Relaxed crystal structures

Ba3La2Ti2Nb2O15 (P-3m1), relaxed in r2SCAN:
{"group": "P-3m1", "cell": {"a": 5.666, "c": 11.586}, "sites": [["Ba", "1a", 0, 0, 0], ["Ba", "2d", "1/3", "2/3", 0.4231], ["La", "2d", "1/3", "2/3", 0.7877], ["Ti", "2d", "1/3", "2/3", 0.0976], ["Nb", "2c", 0, 0, 0.3078], ["O", "3e", 0.5, 0, 0], ["O", "6i", 0.169, 0.831, 0.1927], ["O", "6i", 0.1706, 0.8294, 0.6197]]}

Ba12La7TmTi8Nb8O60 (P3m1), relaxed in r2SCAN:
{"group": "P3m1", "cell": {"a": 11.323, "c": 11.593}, "sites": [["Ba", "1a", 0, 0, 0], ["Ba", "1b", "1/3", "2/3", 0.1585], ["Ba", "1c", "2/3", "1/3", 0.5777], ["Ba", "3d", 0.1674, 0.8326, 0.5764], ["Ba", "3d", 0.5006, 0.4994, 0.0009], ["Ba", "3d", 0.8331, 0.1669, 0.1542], ["La", "1a", 0, 0, 0.3632], ["La", "3d", 0.4975, 0.5025, 0.3657], ["La", "3d", 0.8317, 0.1683, 0.7852], ["Tm", "1b", "1/3", "2/3", 0.8281], ["Ti", "1a", 0, 0, 0.6689], ["Ti", "1b", "1/3", "2/3", 0.4813], ["Ti", "3d", 0.4982, 0.5018, 0.6762], ["Ti", "3d", 0.8319, 0.1681, 0.4791], ["Nb", "1c", "2/3", "1/3", 0.2695], ["Nb", "1c", "2/3", "1/3", 0.8846], ["Nb", "3d", 0.165, 0.835, 0.8823], ["Nb", "3d", 0.1665, 0.8335, 0.2688], ["O", "3d", 0.0811, 0.9189, 0.1959], ["O", "3d", 0.0832, 0.9168, 0.7704], ["O", "3d", 0.2515, 0.7485, 0.3808], ["O", "3d", 0.2534, 0.7466, 0.9544], ["O", "3d", 0.4193, 0.5807, 0.5678], ["O", "3d", 0.5815, 0.4185, 0.1973], ["O", "3d", 0.582, 0.418, 0.7696], ["O", "3d", 0.7512, 0.2488, 0.3854], ["O", "3d", 0.752, 0.248, 0.957], ["O", "3d", 0.9174, 0.0826, 0.5784], ["O", "6e", 0.0808, 0.418, 0.1957], ["O", "6e", 0.0834, 0.4197, 0.7689], ["O", "6e", 0.2509, 0.002, 0.3846], ["O", "6e", 0.2529, 0.0032, 0.9573], ["O", "6e", 0.4152, 0.0843, 0.5792]]}

Ba12La8ZrTi7Nb8O60 (P3m1), relaxed in r2SCAN:
{"group": "P3m1", "cell": {"a": 11.37, "c": 11.611}, "sites": [["Ba", "1a", 0, 0, 0], ["Ba", "1b", "1/3", "2/3", 0.1501], ["Ba", "1c", "2/3", "1/3", 0.5736], ["Ba", "3d", 0.1684, 0.8316, 0.573], ["Ba", "3d", 0.4993, 0.5007, 0.9975], ["Ba", "3d", 0.8331, 0.1669, 0.1519], ["La", "1a", 0, 0, 0.356], ["La", "1b", "1/3", "2/3", 0.7876], ["La", "3d", 0.5009, 0.4991, 0.3608], ["La", "3d", 0.8301, 0.1699, 0.7894], ["Zr", "1a", 0, 0, 0.6697], ["Ti", "1b", "1/3", "2/3", 0.4749], ["Ti", "3d", 0.4993, 0.5007, 0.6715], ["Ti", "3d", 0.8318, 0.1682, 0.4752], ["Nb", "1c", "2/3", "1/3", 0.2644], ["Nb", "1c", "2/3", "1/3", 0.882], ["Nb", "3d", 0.1672, 0.8328, 0.2663], ["Nb", "3d", 0.1667, 0.8333, 0.8834], ["O", "3d", 0.0815, 0.9185, 0.1938], ["O", "3d", 0.0864, 0.9136, 0.7691], ["O", "3d", 0.2514, 0.7486, 0.3815], ["O", "3d", 0.2527, 0.7473, 0.9533], ["O", "3d", 0.4167, 0.5833, 0.5742], ["O", "3d", 0.5812, 0.4188, 0.1925], ["O", "3d", 0.5827, 0.4173, 0.7674], ["O", "3d", 0.7502, 0.2498, 0.3793], ["O", "3d", 0.7518, 0.2482, 0.9548], ["O", "3d", 0.9132, 0.0868, 0.5688], ["O", "6e", 0.0811, 0.4179, 0.767], ["O", "6e", 0.0829, 0.4197, 0.1931], ["O", "6e", 0.2528, 0.0036, 0.9559], ["O", "6e", 0.2539, 0.0026, 0.3796], ["O", "6e", 0.4183, 0.084, 0.5728]]}

Ba12La8Ti8Nb7SbO60 (P3m1), relaxed in r2SCAN:
{"group": "P3m1", "cell": {"a": 11.334, "c": 11.597}, "sites": [["Ba", "1a", 0, 0, 0], ["Ba", "1b", "1/3", "2/3", 0.1507], ["Ba", "1c", "2/3", "1/3", 0.574], ["Ba", "3d", 0.1663, 0.8337, 0.5766], ["Ba", "3d", 0.5017, 0.4983, 0.998], ["Ba", "3d", 0.8328, 0.1672, 0.1518], ["La", "1a", 0, 0, 0.3664], ["La", "1b", "1/3", "2/3", 0.7886], ["La", "3d", 0.5014, 0.4986, 0.3625], ["La", "3d", 0.8327, 0.1673, 0.7908], ["Ti", "1a", 0, 0, 0.6754], ["Ti", "1b", "1/3", "2/3", 0.4741], ["Ti", "3d", 0.4983, 0.5017, 0.6717], ["Ti", "3d", 0.8336, 0.1664, 0.4792], ["Nb", "1c", "2/3", "1/3", 0.2678], ["Nb", "3d", 0.166, 0.834, 0.2683], ["Nb", "3d", 0.1666, 0.8334, 0.8844], ["Sb", "1c", "2/3", "1/3", 0.8747], ["O", "3d", 0.0813, 0.9187, 0.1957], ["O", "3d", 0.0821, 0.9179, 0.7683], ["O", "3d", 0.2515, 0.7485, 0.3857], ["O", "3d", 0.2521, 0.7479, 0.9556], ["O", "3d", 0.4169, 0.5831, 0.5793], ["O", "3d", 0.5812, 0.4188, 0.1957], ["O", "3d", 0.5837, 0.4163, 0.7694], ["O", "3d", 0.7511, 0.2489, 0.3826], ["O", "3d", 0.7532, 0.2468, 0.9548], ["O", "3d", 0.917, 0.083, 0.5744], ["O", "6e", 0.0802, 0.4164, 0.7693], ["O", "6e", 0.082, 0.4192, 0.1967], ["O", "6e", 0.2511, 0.002, 0.3836], ["O", "6e", 0.2505, 0.0032, 0.9576], ["O", "6e", 0.4171, 0.0834, 0.5755]]}

Ba12La7ScTi8Nb8O60 (P3m1), relaxed in r2SCAN:
{"group": "P3m1", "cell": {"a": 11.329, "c": 11.603}, "sites": [["Ba", "1a", 0, 0, 0], ["Ba", "1b", "1/3", "2/3", 0.1635], ["Ba", "1c", "2/3", "1/3", 0.5754], ["Ba", "3d", 0.1676, 0.8324, 0.575], ["Ba", "3d", 0.5006, 0.4994, 0.0003], ["Ba", "3d", 0.8331, 0.1669, 0.1533], ["La", "1a", 0, 0, 0.3612], ["La", "3d", 0.4979, 0.5021, 0.3655], ["La", "3d", 0.8303, 0.1697, 0.7829], ["Sc", "1b", "1/3", "2/3", 0.8507], ["Ti", "1a", 0, 0, 0.6651], ["Ti", "1b", "1/3", "2/3", 0.4808], ["Ti", "3d", 0.4976, 0.5024, 0.6757], ["Ti", "3d", 0.8312, 0.1688, 0.4777], ["Nb", "1c", "2/3", "1/3", 0.2665], ["Nb", "1c", "2/3", "1/3", 0.8822], ["Nb", "3d", 0.163, 0.837, 0.8793], ["Nb", "3d", 0.1661, 0.8339, 0.2681], ["O", "3d", 0.0811, 0.9189, 0.1943], ["O", "3d", 0.0831, 0.9169, 0.7702], ["O", "3d", 0.2517, 0.7483, 0.3804], ["O", "3d", 0.2536, 0.7464, 0.9523], ["O", "3d", 0.4201, 0.5799, 0.5665], ["O", "3d", 0.5815, 0.4185, 0.1946], ["O", "3d", 0.5828, 0.4172, 0.7668], ["O", "3d", 0.7514, 0.2486, 0.3823], ["O", "3d", 0.7522, 0.2478, 0.9546], ["O", "3d", 0.9174, 0.0826, 0.5784], ["O", "6e", 0.0766, 0.4135, 0.7675], ["O", "6e", 0.081, 0.4182, 0.1955], ["O", "6e", 0.2497, 0.0016, 0.3834], ["O", "6e", 0.252, 0.0021, 0.9577], ["O", "6e", 0.4159, 0.0851, 0.5757]]}

Ba12La8Ti8TaNb7O60 (P3m1), relaxed in r2SCAN:
{"group": "P3m1", "cell": {"a": 11.333, "c": 11.589}, "sites": [["Ba", "1a", 0, 0, 0], ["Ba", "1b", "1/3", "2/3", 0.1532], ["Ba", "1c", "2/3", "1/3", 0.5756], ["Ba", "3d", 0.1666, 0.8334, 0.5768], ["Ba", "3d", 0.5004, 0.4996, 0.9997], ["Ba", "3d", 0.8331, 0.1669, 0.1532], ["La", "1a", 0, 0, 0.3648], ["La", "1b", "1/3", "2/3", 0.7887], ["La", "3d", 0.5004, 0.4996, 0.3641], ["La", "3d", 0.8333, 0.1667, 0.79], ["Ti", "1a", 0, 0, 0.6746], ["Ti", "1b", "1/3", "2/3", 0.4779], ["Ti", "3d", 0.4997, 0.5003, 0.6737], ["Ti", "3d", 0.8334, 0.1666, 0.4791], ["Ta", "1c", "2/3", "1/3", 0.8815], ["Nb", "1c", "2/3", "1/3", 0.2685], ["Nb", "3d", 0.1665, 0.8335, 0.2689], ["Nb", "3d", 0.1667, 0.8333, 0.8846], ["O", "3d", 0.0813, 0.9187, 0.1962], ["O", "3d", 0.0822, 0.9178, 0.7693], ["O", "3d", 0.2512, 0.7488, 0.3846], ["O", "3d", 0.252, 0.748, 0.9567], ["O", "3d", 0.4167, 0.5833, 0.5776], ["O", "3d", 0.5813, 0.4187, 0.1962], ["O", "3d", 0.5828, 0.4172, 0.7689], ["O", "3d", 0.7512, 0.2488, 0.3836], ["O", "3d", 0.752, 0.248, 0.9566], ["O", "3d", 0.9167, 0.0833, 0.5764], ["O", "6e", 0.0814, 0.4172, 0.7695], ["O", "6e", 0.0815, 0.4188, 0.1966], ["O", "6e", 0.251, 0.0022, 0.384], ["O", "6e", 0.2516, 0.0037, 0.9574], ["O", "6e", 0.4168, 0.0833, 0.5762]]}

Ba12La8Ti7SnNb8O60 (P3m1), relaxed in r2SCAN:
{"group": "P3m1", "cell": {"a": 11.356, "c": 11.605}, "sites": [["Ba", "1a", 0, 0, 0], ["Ba", "1b", "1/3", "2/3", 0.1521], ["Ba", "1c", "2/3", "1/3", 0.5765], ["Ba", "3d", 0.1655, 0.8345, 0.5773], ["Ba", "3d", 0.5002, 0.4998, 0.9989], ["Ba", "3d", 0.8339, 0.1661, 0.153], ["La", "1a", 0, 0, 0.3637], ["La", "1b", "1/3", "2/3", 0.7937], ["La", "3d", 0.502, 0.498, 0.3614], ["La", "3d", 0.8329, 0.1671, 0.789], ["Ti", "1a", 0, 0, 0.6749], ["Ti", "3d", 0.501, 0.499, 0.675], ["Ti", "3d", 0.8337, 0.1663, 0.4791], ["Sn", "1b", "1/3", "2/3", 0.4809], ["Nb", "1c", "2/3", "1/3", 0.2685], ["Nb", "1c", "2/3", "1/3", 0.8851], ["Nb", "3d", 0.1662, 0.8338, 0.8844], ["Nb", "3d", 0.1666, 0.8334, 0.268], ["O", "3d", 0.081, 0.919, 0.1967], ["O", "3d", 0.082, 0.918, 0.7691], ["O", "3d", 0.2485, 0.7515, 0.3812], ["O", "3d", 0.2519, 0.7481, 0.9568], ["O", "3d", 0.4192, 0.5808, 0.5799], ["O", "3d", 0.5815, 0.4185, 0.1957], ["O", "3d", 0.5827, 0.4173, 0.77], ["O", "3d", 0.7509, 0.2491, 0.3832], ["O", "3d", 0.752, 0.248, 0.9572], ["O", "3d", 0.9167, 0.0833, 0.5765], ["O", "6e", 0.0801, 0.416, 0.7705], ["O", "6e", 0.0802, 0.4171, 0.1949], ["O", "6e", 0.2515, 0.003, 0.3838], ["O", "6e", 0.2508, 0.0037, 0.9573], ["O", "6e", 0.417, 0.0847, 0.5775]]}

Ba12La7LuTi8Nb8O60 (P3m1), relaxed in r2SCAN:
{"group": "P3m1", "cell": {"a": 11.325, "c": 11.595}, "sites": [["Ba", "1a", 0, 0, 0], ["Ba", "1b", "1/3", "2/3", 0.1589], ["Ba", "1c", "2/3", "1/3", 0.5773], ["Ba", "3d", 0.1674, 0.8326, 0.5762], ["Ba", "3d", 0.5006, 0.4994, 0.0009], ["Ba", "3d", 0.8331, 0.1669, 0.1541], ["La", "1a", 0, 0, 0.363], ["La", "3d", 0.4976, 0.5024, 0.3657], ["La", "3d", 0.8316, 0.1684, 0.785], ["Lu", "1b", "1/3", "2/3", 0.8295], ["Ti", "1a", 0, 0, 0.6685], ["Ti", "1b", "1/3", "2/3", 0.4813], ["Ti", "3d", 0.4982, 0.5018, 0.6761], ["Ti", "3d", 0.8319, 0.1681, 0.4789], ["Nb", "1c", "2/3", "1/3", 0.2691], ["Nb", "1c", "2/3", "1/3", 0.8843], ["Nb", "3d", 0.1646, 0.8354, 0.882], ["Nb", "3d", 0.1665, 0.8335, 0.2687], ["O", "3d", 0.0811, 0.9189, 0.1958], ["O", "3d", 0.0832, 0.9168, 0.7704], ["O", "3d", 0.2515, 0.7485, 0.3809], ["O", "3d", 0.2533, 0.7467, 0.9543], ["O", "3d", 0.4194, 0.5806, 0.5677], ["O", "3d", 0.5815, 0.4185, 0.1969], ["O", "3d", 0.5821, 0.4179, 0.7692], ["O", "3d", 0.7512, 0.2488, 0.385], ["O", "3d", 0.7521, 0.2479, 0.9567], ["O", "3d", 0.9174, 0.0826, 0.5784], ["O", "6e", 0.0809, 0.418, 0.1957], ["O", "6e", 0.0824, 0.4187, 0.7688], ["O", "6e", 0.2508, 0.002, 0.3844], ["O", "6e", 0.2527, 0.0032, 0.9574], ["O", "6e", 0.4154, 0.0844, 0.5786]]}

Ba3La2Ti2Nb2O15 (P321), no spin, relaxed in r2SCAN:
{"group": "P321", "cell": {"a": 5.673, "c": 11.601}, "sites": [["Ba", "1a", 0, 0, 0], ["Ba", "2d", "1/3", "2/3", 0.4244], ["La", "2d", "1/3", "2/3", 0.7907], ["Ti", "2d", "1/3", "2/3", 0.0978], ["Nb", "2c", 0, 0, 0.3073], ["O", "3e", 0.5236, 0, 0], ["O", "6g", 0.2193, 0.8802, 0.1917], ["O", "6g", 0.8011, 0.1394, 0.3793]]}
